Relaxed crystal structures

Ba2In5P5 (Pnma), relaxed in r2SCAN+rVV10:
{"group": "Pnma", "cell": {"a": 17.316, "b": 4.17, "c": 17.519}, "sites": [["Ba", "4c", 0.0196, 0.25, 0.1216], ["Ba", "4c", 0.0415, 0.25, 0.63], ["In", "4c", 0.1576, 0.25, 0.3102], ["In", "4c", 0.1717, 0.25, 0.9412], ["In", "4c", 0.2897, 0.25, 0.6258], ["In", "4c", 0.3134, 0.25, 0.2767], ["In", "4c", 0.3298, 0.25, 0.9725], ["P", "4c", 0.084, 0.25, 0.4412], ["P", "4c", 0.1046, 0.25, 0.8088], ["P", "4c", 0.3025, 0.25, 0.1249], ["P", "4c", 0.3849, 0.25, 0.5116], ["P", "4c", 0.3917, 0.25, 0.7353]]}

In5P3Te3 (Cm), relaxed in r2SCAN+rVV10:
{"group": "Cm", "cell": {"a": 18.752, "b": 4.245, "c": 8.483, "beta": 103.16}, "sites": [["In", "2a", 0, 0, 0.5], ["In", "2a", 0.6825, 0, 0.3438], ["In", "2a", 0.6864, 0, 0.8385], ["In", "2a", 0.3418, 0, 0.1679], ["In", "2a", 0.3434, 0, 0.6733], ["Te", "2a", 0.438, 0, 0.9693], ["Te", "2a", 0.0825, 0, 0.2606], ["Te", "2a", 0.0858, 0, 0.8202], ["P", "2a", 0.4212, 0, 0.4598], ["P", "2a", 0.7608, 0, 0.1328], ["P", "2a", 0.7628, 0, 0.6272]]}
